Relaxed point defects in Cd2BAlAg2Be2S8 (P-4)

Each is one defect in a periodic cell, named by the atoms that it adds and removes. Nearby atoms may have rearranged, and its site needn't be the most stable one. Unless it was free, the lattice is the bulk crystal's, which may come from another functional.

Pd in place of one Ag atom (Ag7Al4B4Be8Cd8PdS32, charge +1, atomic moments summing to 1.6 μB), relaxed in r2SCAN+rVV10:
64
Lattice="-10.9857 0 0 0 -10.9857 0 -5.4928 -5.4928 9.8566" pbc="T T T"
Cd -10.972 -10.982 0.016
Al -2.748 -8.267 0.04
Al -8.236 -8.211 0.038
Cd -0.016 -5.497 0.023
S -9.629 -3.799 1.33
S -1.351 -1.688 1.337
S -9.667 -9.282 1.385
S -4.181 -9.327 1.384
S -6.803 -7.157 1.388
S -1.315 -7.201 1.39
S -4.185 -3.806 1.35
S -6.797 -1.686 1.353
Ag -8.216 -10.978 2.535
Ag -2.748 -5.481 2.533
Ag -2.7 -10.962 2.602
Be -5.486 -8.241 2.64
Ag -8.268 -5.497 2.587
Be -10.981 -2.743 2.59
Be -5.486 -2.747 2.617
Be -10.977 -8.241 2.652
S -10.017 -12.247 3.779
S -4.526 -12.249 3.789
S -6.463 -9.719 3.819
S -4.513 -6.753 3.808
S -11.943 -4.221 3.781
S -6.453 -4.222 3.792
S -11.941 -9.686 3.876
S -10.018 -6.782 3.864
B -10.981 -11.029 4.943
B -5.489 -11.002 4.936
B -10.979 -5.454 4.938
B -5.489 -5.484 4.931
Cd -2.762 -2.757 4.886
Cd -8.226 -2.739 4.886
Cd -8.203 -8.264 4.959
Cd -2.788 -8.218 4.963
S -12.257 -11.992 6.041
S -6.764 -6.452 6.05
S -9.709 -4.494 6.043
S -6.755 -11.984 6.063
S -9.682 -10.094 6.102
S -4.215 -10.034 6.059
S -12.282 -6.391 6.093
S -4.224 -4.502 6.062
Pd -10.981 -8.241 6.879
Be -13.686 -10.97 7.196
Be -8.266 -5.512 7.19
Ag -10.977 -13.729 7.323
Be -8.186 -11.039 7.289
Ag -5.486 -8.238 7.269
Be -13.763 -5.439 7.283
Ag -5.487 -13.736 7.361
S -12.552 -9.543 8.355
S -9.412 -6.927 8.355
S -7.231 -15.212 8.516
S -12.687 -15.124 8.521
S -9.275 -12.33 8.527
S -14.739 -12.247 8.518
S -7.169 -9.659 8.488
S -14.793 -6.808 8.483
Cd -10.995 -10.99 9.838
Al -8.27 -8.258 9.829
Al -13.698 -8.213 9.825
Cd -10.981 -5.492 9.833

Pd in place of one Ag atom (Ag7Al4B4Be8Cd8PdS32, charge +3), loosely relaxed in r2SCAN+rVV10:
64
Lattice="-10.9857 0 0 0 -10.9857 0 -5.4928 -5.4928 9.8566" pbc="T T T"
Al -2.72 -8.278 0.023
Al -8.261 -8.243 0.01
Cd -10.905 -5.545 0.021
Cd -10.977 -11.035 0.114
Al -2.39 -3.27 0.548
S -4.361 -3.772 1.244
S -4.178 -9.354 1.325
S -6.822 -7.179 1.346
S -6.798 -1.667 1.324
S -9.665 -9.295 1.401
S -1.327 -7.184 1.398
S -9.606 -3.787 1.365
S -1.307 -1.689 1.594
Ag -2.749 -5.315 2.364
Ag -8.239 -11.008 2.566
Be -5.481 -8.235 2.58
Ag -8.285 -5.55 2.562
Be -5.524 -2.706 2.647
Ag -2.756 -10.878 2.682
Be -10.979 -8.256 2.655
Be -10.87 -2.747 2.727
S -4.455 -6.7 3.661
S -4.549 -12.246 3.82
S -6.45 -9.706 3.792
S -6.488 -4.234 3.764
S -11.891 -9.719 3.882
S -10.05 -6.793 3.859
S -11.929 -4.247 3.874
S -9.931 -12.269 3.964
Cd -2.857 -8.314 4.799
Cd -2.764 -13.698 4.924
Cd -7.982 -13.558 4.854
B -5.485 -10.955 4.95
Cd -8.243 -8.308 4.89
B -11.107 -5.613 4.943
B -5.429 -5.493 4.851
B -10.968 -10.982 5.045
S -6.68 -6.506 5.912
S -4.216 -10.008 6.049
S -4.22 -4.51 6.002
S -12.252 -11.975 6.071
S -12.454 -6.53 6.079
S -6.712 -11.871 6.159
S -9.703 -9.985 6.242
S -9.894 -4.765 6.279
Pd -11.095 -8.187 6.955
Be -7.88 -5.449 7.103
Be -13.717 -10.968 7.185
Ag -10.986 -13.698 7.334
Ag -5.446 -13.732 7.299
Ag -5.445 -8.209 7.252
Be -13.846 -5.458 7.287
Be -8.191 -10.969 7.373
S -9.675 -6.401 7.619
S -12.61 -9.534 8.271
S -7.114 -15.208 8.531
S -12.727 -15.13 8.451
S -9.242 -12.35 8.502
S -14.728 -12.269 8.483
S -7.125 -9.572 8.53
S -14.839 -6.792 8.523
Cd -11.08 -11.061 9.696
Cd -11.055 -16.446 9.817
Al -13.708 -8.213 9.808

Pd in place of one Ag atom (Ag15Al8B8Be16Cd16PdS64, charge -1), relaxed in r2SCAN+rVV10:
128
Lattice="0 10.9857 -9.8566 10.9857 0 -9.8566 -10.9857 0 -9.8566" pbc="T T T"
Be 0.004 8.208 -26.958
Ag -2.728 10.984 -27.03
S 0.949 9.675 -25.804
B -0.032 10.914 -24.653
S 1.283 6.456 -23.527
S -1.317 9.968 -23.532
S 4.242 9.981 -23.51
Ag 0.004 8.231 -22.288
Ag -5.435 8.288 -22.269
Be 2.742 10.927 -22.347
S 1.702 4.171 -21.072
S -1.689 6.821 -21.062
S 3.803 6.811 -21.075
S 1.695 9.63 -21.064
S -3.764 9.716 -21.056
S 7.19 9.664 -21.078
Al -2.743 2.746 -19.708
Al 2.748 2.747 -19.698
Cd 0.001 5.488 -19.705
Al 2.744 8.22 -19.694
Al -8.23 8.26 -19.689
Al -2.729 8.266 -19.701
S -4.167 7.202 -18.351
S 6.81 7.185 -18.354
S -1.267 9.333 -18.39
S 9.671 9.276 -18.359
S 1.321 1.684 -18.344
S -1.313 3.788 -18.342
S 4.181 3.797 -18.342
S 1.319 7.174 -18.329
S -6.819 9.322 -18.314
S 4.179 9.284 -18.35
Ag -8.213 5.466 -17.187
Ag -2.743 5.492 -17.162
Ag 8.23 5.479 -17.173
Ag 2.769 0.052 -17.087
Be -5.489 2.744 -17.097
Be 0.012 2.735 -17.062
Ag 2.777 5.494 -17.144
Be -0.007 8.248 -17.084
Be 5.5 8.246 -17.087
Be -5.484 8.252 -17.078
Be 5.463 2.741 -17.033
S -0.967 1.256 -15.901
S -4.509 4.199 -15.905
S 0.964 4.245 -15.93
S 6.459 4.233 -15.895
S 10.019 6.744 -15.924
S -6.443 6.757 -15.915
S -0.979 6.773 -15.893
S 4.548 6.78 -15.901
S -4.528 9.746 -15.917
S 0.967 9.724 -15.912
S 6.462 9.724 -15.927
S 4.471 1.343 -15.79
B -5.48 0.009 -14.79
B 5.478 0.02 -14.772
Cd 8.238 2.754 -14.776
B -5.474 5.48 -14.792
B -0.005 5.481 -14.77
B 5.513 5.516 -14.761
Cd -8.237 8.241 -14.809
Cd 8.229 8.224 -14.816
Cd -2.759 8.257 -14.786
Cd 2.754 8.258 -14.796
Cd -2.675 2.781 -14.719
Cd 2.588 2.846 -14.492
S 1.257 0.792 -13.695
S -4.202 0.975 -13.677
S -6.758 4.523 -13.663
S 9.719 4.53 -13.656
S -4.186 6.429 -13.673
S 1.295 6.482 -13.674
S -1.267 10.023 -13.655
S 4.231 10.029 -13.663
S 6.774 0.969 -13.647
S -1.161 4.471 -13.58
S 4.255 4.587 -13.624
S 6.792 6.48 -13.645
Be -2.71 0.045 -12.48
Pd 0.677 2.648 -12.482
Be -8.231 5.492 -12.484
Be -2.688 5.454 -12.508
Be 8.252 5.499 -12.468
Be 2.771 5.556 -12.461
Ag -5.468 2.745 -12.433
Ag 5.474 2.749 -12.423
Ag -5.457 8.2 -12.432
Ag 0.016 8.238 -12.424
S -1.622 1.463 -11.368
S -7.179 1.337 -11.222
S 3.8 1.292 -11.239
S 9.298 1.327 -11.221
S -3.79 4.179 -11.222
S 7.191 4.169 -11.22
S 1.698 4.286 -11.188
S -1.697 6.824 -11.236
S 3.841 6.875 -11.207
S 1.701 9.675 -11.211
Cd -0.011 0.098 -9.995
Cd 5.488 0 -9.867
Cd 10.982 0.001 -9.852
Al -2.737 2.715 -9.889
Al 2.693 2.739 -9.93
Cd -5.49 5.484 -9.864
Cd 5.489 5.486 -9.851
Al -2.749 8.235 -9.862
Cd -5.497 0.01 -9.848
Cd -0.046 5.504 -9.843
S -4.183 1.703 -8.481
S 1.315 1.691 -8.504
S 6.816 1.684 -8.498
S -1.332 3.779 -8.495
S 4.167 3.754 -8.531
S 1.332 7.174 -8.494
Ag -2.722 0.002 -7.331
Ag 2.75 0.007 -7.323
Be 0.002 2.741 -7.239
S 4.531 1.273 -6.061
S 0.971 4.218 -6.064
S -0.965 1.28 -6.044
B 0.003 0.004 -4.924
Cd 2.754 2.75 -4.937
B 0.007 5.488 -4.934
S 1.285 0.968 -3.803
Be -2.74 0.002 -2.622
Be 2.759 0.006 -2.62
Ag 0.009 2.749 -2.569

Pd in place of one Ag atom (Ag15Al8B8Be16Cd16PdS64, atomic moments summing to 0.8 μB), relaxed in r2SCAN+rVV10:
128
Lattice="0 10.9857 -9.8566 10.9857 0 -9.8566 -10.9857 0 -9.8566" pbc="T T T"
Be 0.005 8.235 -26.933
S 0.976 9.717 -25.746
B -0.007 10.967 -24.608
S 1.275 6.45 -23.517
S -1.287 9.994 -23.514
S 4.216 10.011 -23.52
Ag 0.008 8.228 -22.275
Be 2.764 10.955 -22.309
S 1.692 4.168 -21.072
S -1.697 6.814 -21.073
S 3.796 6.816 -21.072
S 1.691 9.649 -21.062
S -3.79 9.677 -21.068
S 7.19 9.661 -21.072
Al -2.745 2.745 -19.702
Al 2.743 2.746 -19.702
Cd -5.485 5.493 -19.716
Cd -0.005 5.487 -19.713
Cd 5.487 5.497 -19.706
Al -2.742 8.245 -19.707
Al 2.739 8.229 -19.694
Al 8.246 8.247 -19.696
Cd -5.504 10.984 -19.716
Cd 5.497 10.977 -19.705
S -1.303 9.307 -18.364
S 1.314 1.697 -18.336
S -1.318 3.794 -18.333
S 4.173 3.799 -18.34
S -4.17 7.191 -18.343
S 1.31 7.177 -18.332
S 6.813 7.191 -18.343
S -6.821 9.288 -18.34
S 4.17 9.286 -18.339
S 9.672 9.3 -18.331
Ag -8.239 5.493 -17.177
Ag -2.749 5.49 -17.15
Ag 8.251 5.482 -17.18
Ag -2.737 0.015 -17.148
Ag 2.754 0.013 -17.148
Be -5.498 2.746 -17.083
Be 0 2.746 -17.06
Be 5.497 2.748 -17.081
Ag 2.743 5.487 -17.147
Be -5.494 8.24 -17.08
Be -0.006 8.243 -17.076
Be 5.493 8.24 -17.079
S -0.96 1.27 -15.876
S 4.519 1.288 -15.888
S -4.52 4.207 -15.893
S 0.961 4.226 -15.879
S 6.468 4.226 -15.913
S -6.456 6.755 -15.916
S -0.976 6.764 -15.887
S 4.53 6.765 -15.909
S 10.021 6.759 -15.911
S -4.53 9.727 -15.919
S 0.965 9.722 -15.914
S 6.458 9.717 -15.911
B 5.489 0.004 -14.78
B -5.49 5.489 -14.781
B 0.007 5.51 -14.752
B 5.497 5.493 -14.783
Cd -8.235 8.22 -14.785
Cd 8.228 8.224 -14.8
Cd -2.756 8.259 -14.786
Cd 2.754 8.256 -14.8
Cd 2.714 2.737 -14.727
Cd -2.72 2.757 -14.731
S -4.224 0.964 -13.664
S 6.768 0.964 -13.657
S -6.768 4.528 -13.658
S 4.226 4.529 -13.664
S 9.71 4.523 -13.661
S -4.215 6.465 -13.664
S 1.288 6.483 -13.658
S 6.767 6.459 -13.654
S -1.274 10.028 -13.662
S 4.22 10.02 -13.655
S 1.262 0.937 -13.585
S -1.259 4.551 -13.586
Pd 0.005 2.746 -12.652
Be -2.749 0.002 -12.492
Be -8.239 5.49 -12.476
Be -2.76 5.521 -12.454
Be 2.751 5.49 -12.492
Be 8.242 5.491 -12.478
Ag -5.493 2.744 -12.428
Ag 5.496 2.75 -12.427
Ag -5.491 8.238 -12.419
Ag 5.496 8.242 -12.413
Ag -0.004 8.252 -12.421
S -1.662 1.39 -11.345
S 1.663 4.102 -11.346
S -7.192 1.327 -11.219
S 3.814 1.307 -11.222
S 9.293 1.325 -11.217
S -3.813 4.184 -11.221
S 7.192 4.166 -11.217
S -1.69 6.829 -11.209
S 3.791 6.803 -11.214
S 1.696 9.665 -11.216
Cd -10.985 0.003 -9.857
Cd -0.036 0.037 -9.928
Al -2.73 2.746 -9.897
Al 2.729 2.745 -9.899
Cd 0.034 5.453 -9.929
Al 2.74 8.233 -9.851
S -4.163 1.702 -8.517
S 1.306 1.695 -8.524
S 6.809 1.693 -8.486
S -1.308 3.798 -8.522
S 4.159 3.791 -8.517
S 1.3 7.172 -8.51
Ag -2.742 0.01 -7.32
Ag 2.739 0.02 -7.323
Be 0.001 2.747 -7.244
S -0.965 1.279 -6.058
S 4.518 1.27 -6.055
S 0.966 4.218 -6.06
B 0 0.006 -4.929
B 5.489 0.001 -4.927
Cd -2.748 2.744 -4.932
Cd 2.744 2.749 -4.931
B 0 5.486 -4.929
S 1.276 0.969 -3.805
Be -2.746 0.002 -2.62
Be 2.746 0.002 -2.622
Ag 0.001 2.747 -2.569
